Relaxed point defects in Al2HfO5 (Cmcm)

Each is one defect in a periodic cell, named by the atoms that it adds and removes. Nearby atoms may have rearranged, and its site needn't be the most stable one. Unless it was free, the lattice is the bulk crystal's, which may come from another functional.

One interstitial P atom (Al20Hf10O50P, atomic moments summing to 0.7 μB), loosely relaxed in r2SCAN:
81
Lattice="0 -9.5151 0 0 0 10.2164 -9.086 -4.7576 0" pbc="T T T"
O -7.268 -12.44 0.438
Al -7.29 -8.3 0.456
Al -3.672 -8.151 0.525
Al -0.068 -8.177 0.485
O -1.864 -7.652 0.538
Al -1.78 -3.436 0.471
Al -5.386 -3.295 0.454
O -9.026 -7.681 0.635
O -3.561 -2.904 0.563
O -5.569 -7.631 0.674
O -7.274 -9.969 1.116
O -3.612 -9.86 1.138
O -1.825 -5.119 1.106
O -0.29 -0.383 1.141
O -5.602 -5.018 1.245
P -7.046 -4.734 2.232
O -5.37 -12.035 2.288
O -3.653 -7.351 2.37
O -0.039 -7.372 2.355
Hf -7.259 -11.42 2.506
Hf -3.565 -11.252 2.528
Hf -1.84 -6.526 2.48
O -1.78 -2.635 2.5
Hf -8.994 -6.591 2.574
O -7.293 -7.72 2.735
Hf -5.542 -6.725 2.697
O -1.819 -5.149 3.908
O -7.278 -10.05 3.961
O -3.614 -9.903 3.974
O -0.02 -0.41 3.973
O -5.223 -5.23 4.051
O -1.806 -7.719 4.402
O -3.664 -2.955 4.419
O -7.25 -12.533 4.53
O -5.383 -7.794 4.492
O -0.036 -2.982 4.484
Al -7.305 -8.327 4.566
Al -1.839 -3.463 4.583
Al -3.578 -8.263 4.706
Al -0.018 -8.271 4.696
Al -5.408 -3.547 4.732
Al -1.812 -6.053 5.517
Al -7.263 -10.885 5.602
Al -3.636 -10.838 5.599
Al -0.005 -1.365 5.626
O -7.239 -6.609 5.667
Al -5.411 -6.127 5.68
O -1.855 -1.836 5.703
O -5.434 -11.372 5.77
O -3.569 -6.626 5.769
O -0.032 -6.614 5.753
O -7.276 -9.18 6.232
O -1.857 -4.397 6.224
O -3.593 -9.165 6.311
O -0.037 -9.17 6.296
O -5.44 -4.424 6.342
O -9.085 -6.933 7.461
O -5.458 -6.906 7.544
O -7.269 -11.654 7.647
Hf -7.278 -7.743 7.597
Hf -1.815 -2.988 7.62
O -3.622 -2.132 7.645
Hf -3.635 -7.729 7.691
Hf -0.019 -7.725 7.686
Hf -5.438 -2.964 7.69
O -1.837 -6.892 7.78
O -7.265 -9.123 9.027
O -1.79 -4.356 9.035
O -9.076 -13.877 9.064
O -3.679 -9.096 9.087
O -5.396 -4.347 9.122
O -5.411 -11.272 9.53
O -7.305 -6.514 9.478
O -0.015 -6.53 9.533
O -1.766 -1.803 9.495
O -3.742 -6.529 9.593
Al -7.286 -10.827 9.668
Al -3.584 -10.781 9.708
Al -1.84 -6.051 9.669
Al -5.527 -6.025 9.747
Al -0.021 -1.256 9.769

One interstitial P atom (Al20Hf10O50P, charge +2, atomic moments summing to 0.6 μB), loosely relaxed in r2SCAN:
81
Lattice="0 -9.5151 0 0 0 10.2164 -9.086 -4.7576 0" pbc="T T T"
Al -3.559 -8.243 0.386
Al -0.03 -8.248 0.474
Al -7.081 -8.112 0.453
Al -1.977 -3.46 0.489
Al -5.492 -3.441 0.476
O -5.33 -7.692 0.571
O -3.702 -2.919 0.555
O -7.355 -12.397 0.67
O -1.781 -7.696 0.695
O -0.03 -3.522 0.749
O -3.635 -9.899 1.082
O -5.42 -5.141 1.09
O -0.007 -0.47 1.06
O -2.08 -5.148 1.187
O -7.343 -9.786 1.331
P -8.853 -9.376 1.903
O -7.259 -7.25 2.211
O -1.806 -2.573 2.337
O -5.439 -12.181 2.465
Hf -3.633 -11.287 2.481
Hf -5.415 -6.51 2.505
Hf -1.778 -6.564 2.625
Hf -9.083 -6.496 2.572
Hf -7.271 -11.499 2.678
O -0.006 -7.592 2.725
O -3.613 -7.368 2.673
O -3.629 -9.888 3.878
O -5.481 -5.122 3.917
O -7.224 -9.964 3.987
O -9.078 -5.189 4.002
O -1.856 -5.155 4.011
O -5.561 -7.707 4.383
O -3.591 -2.939 4.408
O -7.2 -12.512 4.5
Al -3.689 -8.188 4.543
O -9.065 -7.716 4.501
O -1.845 -7.71 4.527
Al -0.028 -8.233 4.617
Al -7.275 -8.289 4.735
Al -5.373 -3.48 4.659
Al -1.816 -3.499 4.715
Al -3.618 -10.783 5.479
Al -5.494 -6.047 5.506
Al -7.231 -10.859 5.639
Al -1.859 -6.107 5.647
O -9.041 -11.338 5.709
O -3.747 -6.593 5.714
Al -9.084 -6.076 5.659
O -5.389 -11.362 5.764
O -7.252 -6.602 5.824
O -1.842 -1.832 5.781
O -3.714 -9.141 6.19
O -9.072 -13.89 6.267
O -7.25 -9.178 6.329
O -5.409 -4.4 6.263
O -1.83 -4.4 6.313
O -1.853 -6.902 7.451
Hf -3.657 -7.756 7.598
Hf -0.032 -7.672 7.589
O -7.262 -11.62 7.677
Hf -7.268 -7.744 7.704
Hf -5.433 -2.989 7.665
Hf -1.821 -2.993 7.701
O -0.001 -2.083 7.675
O -5.473 -6.923 7.871
O -3.622 -2.172 7.881
O -3.52 -9.163 8.993
O -0.022 -9.039 9.026
O -5.543 -4.373 9.049
O -7.211 -9.143 9.145
O -1.854 -4.391 9.085
O -3.555 -6.598 9.512
O -0.053 -6.508 9.531
Al -0.011 -1.19 9.535
O -5.526 -11.314 9.594
Al -7.307 -10.88 9.567
O -7.38 -6.619 9.624
O -1.696 -1.891 9.648
Al -3.659 -10.845 9.66
Al -5.379 -6.065 9.656
Al -1.847 -6.036 9.79

One interstitial P atom (Al20Hf10O50P, charge +4, atomic moments summing to 0.6 μB), loosely relaxed in r2SCAN:
81
Lattice="0 -9.5151 0 0 0 10.2164 -9.086 -4.7576 0" pbc="T T T"
Al -3.602 -8.179 0.531
Al -7.086 -8.089 0.47
Al -5.487 -3.421 0.531
Al -2.004 -3.332 0.469
O -7.383 -12.363 0.608
O -5.388 -7.671 0.619
O -1.707 -7.605 0.608
O -3.702 -2.912 0.619
Al -0.002 -8.373 0.683
O -0.003 -3.49 0.691
P -0.003 -5.041 0.967
O -0.002 -0.591 1.054
O -3.582 -9.871 1.186
O -7.408 -9.848 1.158
O -5.507 -5.114 1.185
O -1.685 -5.091 1.156
O -7.265 -7.374 2.343
O -1.826 -2.618 2.346
O -5.467 -12.115 2.402
O -3.623 -7.356 2.401
Hf -7.282 -11.436 2.628
Hf -3.64 -11.273 2.573
O -0.002 -7.647 2.597
Hf -1.808 -6.679 2.628
Hf -5.449 -6.516 2.572
Hf -0.003 -1.831 2.586
O -7.258 -9.931 3.913
O -1.83 -5.173 3.912
O 0 -0.456 3.944
O -3.655 -9.921 4.013
O -5.434 -5.164 4.013
O -7.244 -12.506 4.443
O -1.846 -7.749 4.443
O -0.001 -3.014 4.415
O -5.452 -7.723 4.465
O -3.638 -2.965 4.466
Al -0.002 -8.284 4.564
Al -7.26 -8.264 4.663
Al -3.672 -8.274 4.73
Al -5.418 -3.516 4.73
Al -1.829 -3.505 4.661
Al -7.266 -10.819 5.538
Al -1.823 -6.061 5.537
Al -3.639 -10.852 5.648
Al -5.451 -6.094 5.648
Al -0.002 -1.37 5.576
O -7.291 -6.627 5.744
O -0.002 -6.627 5.707
O -1.798 -1.87 5.742
O -5.497 -11.37 5.793
O -3.593 -6.612 5.793
O -0.002 -9.187 6.216
O -7.306 -9.181 6.276
O -3.628 -9.167 6.335
O -5.464 -4.41 6.335
O -1.783 -4.423 6.274
Hf -0.002 -7.797 7.54
O -3.624 -2.139 7.648
Hf -7.261 -7.748 7.654
Hf -3.64 -7.736 7.704
O -5.464 -6.896 7.65
Hf -5.449 -2.979 7.704
Hf -1.828 -2.99 7.653
O -0.002 -2.077 7.725
O -7.337 -11.658 7.884
O -1.752 -6.901 7.885
O -7.085 -9.09 9.106
O -3.566 -9.104 9.108
O -0.003 -8.943 9.127
O -5.523 -4.347 9.108
O -2.006 -4.333 9.104
Al -0.002 -1.167 9.482
O -5.417 -11.292 9.595
Al -7.14 -10.827 9.562
O -7.343 -6.584 9.608
O -3.673 -6.534 9.595
Al -1.95 -6.069 9.563
O -1.747 -1.826 9.607
Al -3.627 -10.772 9.76
Al -5.462 -6.015 9.759
O -0.002 -5.9 9.855

One interstitial S atom (Al20Hf10O50S, charge -2), loosely relaxed in r2SCAN:
81
Lattice="0 -9.5151 0 0 0 10.2164 -9.086 -4.7576 0" pbc="T T T"
Al -3.558 -8.263 0.324
Al -7.377 -8.221 0.539
Al -0.001 -8.177 0.518
O -5.374 -7.683 0.486
Al -1.862 -3.404 0.54
O -7.29 -12.441 0.618
Al -5.476 -3.487 0.554
O -3.666 -2.921 0.585
O -0.082 -2.881 0.619
O -1.814 -7.632 0.673
O -3.235 -9.914 0.961
O -7.778 -9.929 1.069
O -5.411 -5.225 1.124
O -1.871 -5.097 1.196
O -0.031 -0.335 1.181
O -7.35 -7.333 2.343
O -5.465 -12.353 2.52
Hf -3.745 -11.16 2.482
S -5.466 -9.507 2.482
Hf -5.454 -6.7 2.506
O -1.859 -2.594 2.511
O -9.065 -12.133 2.608
Hf -7.183 -11.157 2.567
Hf -1.764 -6.499 2.605
Hf -0.067 -1.743 2.568
O -3.567 -7.327 2.771
O -5.509 -5.214 3.884
O -3.195 -9.903 3.979
O -9.055 -5.126 3.985
O -1.803 -5.106 3.99
O -7.655 -9.9 4.094
O -3.664 -2.919 4.44
O -7.23 -12.431 4.484
Al -3.579 -8.201 4.54
O -5.534 -7.7 4.536
O -1.758 -7.647 4.533
Al -5.453 -3.495 4.487
O -0.025 -2.888 4.491
Al -9.042 -12.935 4.591
Al -1.86 -3.427 4.622
Al -7.333 -8.252 4.741
Al -3.614 -10.784 5.517
Al -5.486 -6.047 5.514
Al -7.282 -10.822 5.644
Al -1.804 -6.07 5.634
Al -0.014 -1.296 5.634
O -3.681 -6.543 5.705
O -9.059 -11.327 5.808
O -5.429 -11.264 5.76
O -7.278 -6.556 5.792
O -1.85 -1.826 5.8
O -3.707 -9.107 6.2
O -5.451 -4.354 6.196
O -9.069 -13.886 6.267
O -1.851 -4.371 6.273
O -7.228 -9.132 6.357
O -1.836 -6.914 7.472
Hf -3.66 -7.692 7.574
Hf -5.468 -2.976 7.641
O -0.003 -2.14 7.566
O -7.278 -11.657 7.66
Hf -7.271 -7.689 7.716
Hf -0.023 -7.728 7.651
Hf -1.812 -2.973 7.677
O -5.462 -6.836 7.756
O -3.65 -2.169 7.769
O -3.642 -9.139 8.927
O -7.263 -9.108 9.089
O -0.034 -9.118 9.082
O -5.478 -4.358 9.065
O -1.803 -4.361 9.091
O -3.553 -6.56 9.493
O -0.068 -6.58 9.5
O -1.793 -1.805 9.493
O -5.494 -11.276 9.578
Al -3.621 -10.844 9.624
O -7.321 -6.548 9.592
Al -7.331 -10.812 9.724
Al -5.435 -6.074 9.681
Al -1.816 -6.003 9.812
Al -0.034 -1.265 9.787

One interstitial S atom (Al20Hf10O50S), loosely relaxed in r2SCAN:
81
Lattice="0 -9.5151 0 0 0 10.2164 -9.086 -4.7576 0" pbc="T T T"
Al -7.271 -8.232 0.35
O -7.273 -12.297 0.475
Al -3.668 -8.172 0.525
Al -0.047 -8.095 0.504
Al -1.78 -3.416 0.524
Al -5.405 -3.316 0.492
O -1.867 -7.654 0.579
O -3.579 -2.899 0.576
O -8.999 -7.641 0.659
O -5.541 -7.636 0.651
O -7.27 -9.855 1.108
O -3.628 -9.875 1.151
O -1.822 -5.116 1.156
O -5.284 -5.086 1.251
O -0.19 -0.336 1.253
S -7.219 -5.058 1.535
O -5.436 -12.086 2.336
O -3.66 -7.39 2.445
O -0.014 -7.34 2.358
Hf -7.269 -11.296 2.473
Hf -3.603 -11.292 2.529
Hf -1.845 -6.537 2.531
O -1.79 -2.632 2.454
Hf -5.533 -6.659 2.671
Hf -9.009 -6.644 2.661
O -7.273 -7.642 2.867
O -7.266 -10.004 3.957
O -3.634 -9.925 3.962
O -5.388 -5.213 4.021
O -1.821 -5.17 3.964
O -0.053 -0.451 4.02
O -7.263 -12.534 4.434
O -1.781 -7.743 4.418
O -3.676 -2.986 4.411
O -5.374 -7.772 4.512
O -0.076 -3.01 4.516
Al -7.273 -8.293 4.597
Al -9.077 -13.055 4.691
Al -3.585 -8.259 4.666
Al -5.457 -3.545 4.696
Al -1.867 -3.499 4.662
Al -7.267 -10.879 5.575
Al -3.656 -10.842 5.589
Al -1.797 -6.089 5.594
O -7.262 -6.619 5.683
O -3.573 -6.612 5.738
Al -5.417 -6.128 5.655
O -1.888 -1.853 5.731
Al -0.034 -1.373 5.654
O -9.078 -11.386 5.751
O -5.456 -11.386 5.757
O -7.265 -9.193 6.226
O -3.602 -9.17 6.286
O -0.008 -9.175 6.321
O -5.442 -4.418 6.323
O -1.86 -4.413 6.284
O -5.438 -6.916 7.505
O -0.014 -2.174 7.465
Hf -7.271 -7.73 7.562
O -7.268 -11.66 7.676
Hf -3.629 -7.738 7.663
Hf -0.009 -7.734 7.698
O -1.823 -6.894 7.667
Hf -5.441 -2.972 7.697
Hf -1.821 -2.982 7.661
O -3.626 -2.134 7.681
O -7.271 -9.132 8.977
O -9.059 -13.861 9.133
O -3.648 -9.094 9.086
O -5.476 -4.343 9.135
O -1.798 -4.339 9.086
O -7.279 -6.591 9.382
O -5.407 -11.265 9.536
O -0.048 -6.51 9.534
O -1.743 -1.778 9.549
O -3.701 -6.533 9.554
Al -7.275 -10.787 9.654
Al -3.592 -10.785 9.713
Al -1.853 -6.027 9.72
Al -9.061 -6.01 9.801
Al -5.481 -6.023 9.762

One interstitial S atom (Al20Hf10O50S, charge +2), loosely relaxed in r2SCAN:
81
Lattice="0 -9.5151 0 0 0 10.2164 -9.086 -4.7576 0" pbc="T T T"
Al -7.269 -8.242 0.383
Al -0.012 -8.058 0.444
Al -5.437 -3.298 0.445
O -7.268 -12.377 0.474
Al -3.634 -8.167 0.521
Al -1.817 -3.41 0.522
O -1.821 -7.691 0.601
O -9.009 -7.587 0.624
O -5.528 -7.588 0.626
O -3.628 -2.932 0.601
O -7.268 -9.893 1.084
O -3.646 -9.869 1.164
O -1.804 -5.113 1.162
O -8.629 -4.996 1.275
O -5.908 -4.997 1.273
S -7.268 -4.761 2.192
O -5.44 -12.095 2.373
O -3.651 -7.357 2.399
O -0.009 -7.335 2.375
O -1.802 -2.602 2.391
Hf -7.267 -11.292 2.49
Hf -3.625 -11.278 2.545
Hf -1.829 -6.524 2.542
Hf -9.029 -6.726 2.634
Hf -5.508 -6.726 2.633
O -7.269 -7.688 2.724
O -5.384 -5.192 3.941
O -0.068 -0.434 3.942
O -7.267 -10.002 3.96
O -3.626 -9.925 3.982
O -1.824 -5.168 3.98
O -1.804 -7.736 4.432
O -3.646 -2.979 4.432
O -7.268 -12.531 4.467
O -5.398 -7.765 4.465
O -0.056 -3.008 4.464
Al -7.27 -8.31 4.575
Al -3.587 -8.273 4.692
Al -0.01 -8.271 4.684
Al -5.441 -3.513 4.684
Al -1.865 -3.517 4.693
Al -7.268 -10.891 5.584
Al -3.639 -10.857 5.615
Al -5.423 -6.104 5.6
Al -1.811 -6.101 5.61
Al -0.028 -1.347 5.601
O -7.269 -6.627 5.684
O -3.62 -6.621 5.745
O -1.829 -1.863 5.746
O -9.084 -11.391 5.758
O -5.453 -11.391 5.757
O -7.269 -9.189 6.221
O -3.611 -9.177 6.3
O -0.002 -9.191 6.292
O -5.449 -4.434 6.291
O -1.841 -4.422 6.299
Hf -7.267 -7.76 7.567
O -1.817 -6.902 7.638
O -3.633 -2.146 7.629
O -7.269 -11.684 7.682
Hf -3.607 -7.758 7.671
Hf -0.013 -7.752 7.675
O -5.441 -6.899 7.655
Hf -5.439 -2.994 7.675
Hf -1.842 -3.002 7.67
O -0.008 -2.141 7.654
O -7.268 -9.12 8.991
O -3.647 -9.099 9.095
O -0.06 -9.133 9.144
O -5.39 -4.373 9.144
O -1.804 -4.341 9.094
O -7.268 -6.546 9.428
O -5.418 -11.278 9.516
O -0.032 -6.522 9.518
Al -9.06 -6.125 9.496
Al -5.477 -6.123 9.5
Al -7.268 -10.803 9.635
O -3.659 -6.537 9.582
O -1.793 -1.778 9.578
Al -3.614 -10.779 9.736
Al -1.836 -6.022 9.733

One interstitial S atom (Al20Hf10O50S, charge +4), loosely relaxed in r2SCAN:
81
Lattice="0 -9.5151 0 0 0 10.2164 -9.086 -4.7576 0" pbc="T T T"
Al -3.675 -8.196 0.501
Al -0.217 -8.124 0.459
Al -5.233 -3.366 0.46
Al -1.775 -3.439 0.501
O -1.905 -7.673 0.615
O -8.995 -7.617 0.613
O -5.542 -7.617 0.613
O -3.545 -2.916 0.615
O -7.269 -13.107 0.728
Al -7.269 -8.38 0.699
O -7.268 -10.118 1.046
O -9.081 -5.105 1.111
S -7.269 -5.092 1.107
O -5.457 -5.105 1.113
O -3.679 -9.877 1.169
O -1.77 -5.12 1.168
O -5.451 -12.132 2.305
O -0.001 -7.374 2.306
O -3.641 -7.381 2.481
O -1.811 -2.622 2.48
Hf -7.267 -11.342 2.589
Hf -3.635 -11.278 2.565
O -7.268 -7.647 2.571
Hf -5.449 -6.673 2.616
Hf -1.82 -6.52 2.564
Hf 0 -1.916 2.616
O -7.268 -9.964 3.938
O -9.081 -5.162 3.895
O -5.455 -5.162 3.895
O -3.625 -9.92 3.995
O -1.824 -5.161 3.994
O -7.269 -12.524 4.402
O -5.444 -7.734 4.439
O -0.007 -2.978 4.438
O -1.802 -7.717 4.464
O -3.648 -2.96 4.464
Al -7.268 -8.276 4.559
Al -3.601 -8.257 4.682
Al -0.006 -8.259 4.662
Al -5.446 -3.501 4.662
Al -1.85 -3.5 4.683
Al -9.081 -6.051 5.515
Al -5.455 -6.051 5.516
Al -7.269 -10.871 5.572
Al -3.635 -10.84 5.638
Al -1.816 -6.083 5.637
O -9.056 -11.376 5.735
O -5.482 -11.376 5.736
O -7.268 -6.615 5.718
O -3.684 -6.599 5.777
O -1.765 -1.842 5.776
O -7.27 -9.179 6.211
O -9.04 -13.933 6.264
O -3.651 -9.149 6.305
O -5.498 -4.418 6.264
O -1.8 -4.392 6.305
Hf -7.268 -7.79 7.54
Hf -0.004 -7.739 7.639
O -1.805 -6.895 7.628
Hf -5.446 -2.981 7.639
O -3.645 -2.137 7.624
O -7.268 -11.571 7.724
Hf -3.641 -7.725 7.681
Hf -1.81 -2.968 7.681
O -9.005 -6.894 7.924
O -5.531 -6.893 7.924
O -3.714 -9.11 9.083
O -0.172 -9.089 9.072
O -7.269 -8.934 9.136
O -1.735 -4.353 9.082
O -5.278 -4.33 9.073
Al -7.269 -10.676 9.472
O -9.007 -11.363 9.615
O -5.529 -11.363 9.615
O -3.581 -6.538 9.573
Al -5.287 -6.045 9.591
O -1.87 -1.781 9.573
Al -0.164 -1.288 9.591
Al -3.646 -10.775 9.748
Al -1.804 -6.018 9.747
O -7.268 -5.88 9.974

One interstitial S atom (Al20Hf10O50S, charge -1, atomic moments summing to 0.7 μB), loosely relaxed in r2SCAN:
81
Lattice="0 -9.5151 0 0 0 10.2164 -9.086 -4.7576 0" pbc="T T T"
Al -3.569 -8.237 0.31
Al -7.376 -8.207 0.522
Al -0.016 -8.189 0.494
O -5.38 -7.702 0.504
Al -5.469 -3.484 0.528
Al -1.86 -3.411 0.524
O -7.295 -12.452 0.623
O -3.664 -2.924 0.602
O -0.083 -2.89 0.609
O -1.826 -7.651 0.671
O -3.415 -9.899 1.009
O -7.716 -9.933 1.062
O -5.407 -5.211 1.118
O -1.864 -5.102 1.192
O -0.053 -0.342 1.168
O -7.337 -7.323 2.33
O -5.467 -12.32 2.521
Hf -7.225 -11.225 2.532
Hf -3.706 -11.227 2.522
S -5.464 -9.456 2.503
Hf -5.457 -6.651 2.51
O -1.851 -2.597 2.519
O -9.072 -12.135 2.596
Hf -1.777 -6.5 2.603
Hf -0.051 -1.744 2.559
O -3.581 -7.319 2.775
O -5.512 -5.198 3.899
O -7.485 -9.89 4.048
O -3.245 -9.914 3.994
O -9.06 -5.131 3.979
O -1.782 -5.11 3.991
O -3.656 -2.933 4.439
O -7.237 -12.437 4.47
O -5.534 -7.71 4.523
O -1.757 -7.655 4.532
Al -5.457 -3.489 4.526
O -0.01 -2.906 4.484
Al -9.047 -12.943 4.601
Al -3.574 -8.193 4.556
Al -1.844 -3.437 4.637
Al -7.326 -8.231 4.757
Al -5.481 -6.047 5.528
Al -7.265 -10.822 5.641
Al -3.607 -10.789 5.553
Al -1.798 -6.067 5.637
Al -0.012 -1.293 5.629
O -5.427 -11.28 5.746
O -3.681 -6.549 5.701
O -9.045 -11.311 5.781
O -7.277 -6.56 5.79
O -1.837 -1.828 5.795
O -3.706 -9.107 6.211
O -5.455 -4.358 6.21
O -9.065 -13.881 6.263
O -7.253 -9.134 6.35
O -1.849 -4.368 6.279
O -1.828 -6.903 7.47
Hf -3.653 -7.689 7.577
Hf -0.021 -7.724 7.644
Hf -5.463 -2.982 7.646
O -0.01 -2.128 7.598
O -7.273 -11.647 7.664
Hf -7.272 -7.689 7.714
Hf -1.822 -2.97 7.681
O -5.461 -6.841 7.752
O -3.655 -2.15 7.752
O -3.616 -9.136 8.936
O -7.266 -9.107 9.077
O -0.031 -9.118 9.067
O -5.475 -4.36 9.061
O -1.812 -4.36 9.087
O -3.564 -6.561 9.501
O -0.069 -6.582 9.508
O -1.819 -1.791 9.521
O -5.497 -11.282 9.587
Al -3.642 -10.839 9.627
O -7.313 -6.55 9.595
Al -7.336 -10.811 9.698
Al -5.441 -6.074 9.677
Al -1.819 -6.004 9.806
Al -0.039 -1.269 9.767

One interstitial S atom (Al20Hf10O50S, charge +1, atomic moments summing to 0.7 μB), loosely relaxed in r2SCAN:
81
Lattice="0 -9.5151 0 0 0 10.2164 -9.086 -4.7576 0" pbc="T T T"
O -7.268 -12.371 0.438
Al -7.272 -8.248 0.39
Al -5.403 -3.287 0.449
Al -3.652 -8.171 0.52
Al -0.048 -8.072 0.461
Al -1.795 -3.418 0.518
O -1.854 -7.663 0.577
O -3.593 -2.908 0.574
O -9.003 -7.64 0.664
O -5.54 -7.627 0.66
O -7.268 -9.896 1.093
O -3.628 -9.873 1.148
O -5.498 -5.053 1.236
O -1.824 -5.116 1.153
O -0.015 -0.318 1.23
S -7.223 -4.913 1.822
O -5.439 -12.086 2.325
O -0.007 -7.34 2.342
O -3.645 -7.387 2.434
O -1.805 -2.634 2.441
Hf -7.269 -11.301 2.487
Hf -3.613 -11.287 2.529
Hf -1.831 -6.533 2.53
Hf -9.031 -6.71 2.661
Hf -5.512 -6.73 2.674
O -7.274 -7.687 2.818
O -7.266 -10.01 3.969
O -3.628 -9.925 3.966
O -5.408 -5.223 3.981
O -1.823 -5.171 3.966
O -0.025 -0.46 3.98
O -7.261 -12.536 4.435
O -1.78 -7.745 4.417
O -3.675 -2.987 4.412
O -5.38 -7.785 4.501
O -0.071 -3.019 4.504
Al -7.274 -8.306 4.602
Al -9.076 -13.055 4.677
Al -3.574 -8.266 4.678
Al -5.455 -3.544 4.682
Al -1.876 -3.508 4.672
Al -7.266 -10.878 5.594
Al -3.649 -10.842 5.593
Al -5.424 -6.122 5.647
Al -1.801 -6.087 5.596
Al -0.025 -1.368 5.645
O -7.26 -6.628 5.684
O -3.589 -6.617 5.736
O -1.869 -1.857 5.73
O -9.079 -11.384 5.75
O -5.452 -11.384 5.756
O -7.266 -9.181 6.245
O -3.601 -9.169 6.294
O -0.005 -9.177 6.297
O -5.444 -4.421 6.301
O -1.859 -4.412 6.29
O -0.005 -2.145 7.527
Hf -7.273 -7.728 7.583
O -5.448 -6.89 7.57
O -7.267 -11.659 7.675
Hf -3.628 -7.738 7.666
Hf -0.011 -7.734 7.675
O -1.825 -6.89 7.668
Hf -5.437 -2.972 7.674
Hf -1.82 -2.983 7.664
O -3.623 -2.13 7.681
O -7.272 -9.11 8.999
O -3.653 -9.089 9.086
O -0.017 -9.104 9.109
O -5.427 -4.343 9.116
O -1.794 -4.336 9.085
O -5.413 -11.259 9.522
O -7.278 -6.52 9.478
O -0.04 -6.51 9.526
Al -7.273 -10.802 9.63
O -3.693 -6.529 9.577
O -1.755 -1.776 9.571
Al -3.595 -10.78 9.707
Al -9.075 -6.023 9.737
Al -5.473 -6.039 9.689
Al -1.849 -6.023 9.715

One interstitial S atom (Al20Hf10O50S, charge +3, atomic moments summing to 0.8 μB), loosely relaxed in r2SCAN:
81
Lattice="0 -9.5151 0 0 0 10.2164 -9.086 -4.7576 0" pbc="T T T"
Al -7.268 -8.192 0.375
Al -0.024 -8.03 0.435
Al -5.427 -3.273 0.435
O -7.268 -12.404 0.507
Al -3.619 -8.18 0.506
Al -1.833 -3.423 0.507
O -1.817 -7.7 0.595
O -9.033 -7.562 0.632
O -5.504 -7.563 0.633
O -3.635 -2.943 0.596
O -7.268 -9.851 1.071
O -3.641 -9.88 1.16
O -1.81 -5.123 1.158
O -8.542 -5.021 1.34
O -5.996 -5.022 1.339
S -7.269 -4.642 2.163
O -9.069 -12.083 2.34
O -5.467 -12.084 2.34
O -3.606 -7.409 2.415
O -1.846 -2.654 2.412
Hf -3.65 -11.288 2.545
Hf -7.268 -11.221 2.485
Hf -1.8 -6.531 2.543
O -7.269 -7.529 2.703
Hf -5.429 -6.739 2.66
Hf -0.023 -1.981 2.66
O -7.267 -9.941 3.949
O -5.394 -5.199 3.942
O -0.057 -0.442 3.943
O -3.631 -9.94 3.984
O -1.819 -5.182 3.982
O -7.268 -12.515 4.435
O -1.776 -7.749 4.438
O -3.674 -2.992 4.439
O -5.388 -7.779 4.454
O -0.062 -3.022 4.453
Al -7.269 -8.264 4.589
Al -9.079 -13.033 4.704
Al -3.558 -8.292 4.697
Al -5.458 -3.517 4.704
Al -1.892 -3.534 4.696
Al -7.269 -10.869 5.571
Al -3.65 -10.873 5.623
Al -5.417 -6.112 5.613
Al -1.8 -6.115 5.619
Al -0.034 -1.354 5.612
O -7.268 -6.631 5.68
O -3.615 -6.637 5.735
O -1.833 -1.878 5.735
O -9.063 -11.395 5.766
O -5.475 -11.395 5.766
O -7.269 -9.182 6.22
O -9.074 -13.959 6.3
O -3.601 -9.193 6.299
O -5.464 -4.444 6.3
O -1.849 -4.436 6.298
Hf -7.268 -7.76 7.562
O -5.434 -6.898 7.645
O -1.8 -6.915 7.623
O -3.65 -2.159 7.616
O -0.015 -2.14 7.646
Hf -9.085 -12.521 7.682
O -7.268 -11.68 7.721
Hf -3.592 -7.769 7.662
Hf -5.451 -3.007 7.682
Hf -1.857 -3.012 7.661
O -7.269 -9.106 8.993
O -3.649 -9.108 9.089
O -1.803 -4.35 9.089
O -0.045 -9.141 9.179
O -5.405 -4.384 9.18
O -7.268 -6.552 9.431
Al -9.076 -6.148 9.447
Al -5.461 -6.148 9.448
O -5.427 -11.277 9.523
O -0.023 -6.52 9.523
Al -7.268 -10.784 9.618
O -3.646 -6.545 9.561
O -1.806 -1.787 9.56
Al -3.614 -10.783 9.731
Al -1.837 -6.025 9.728
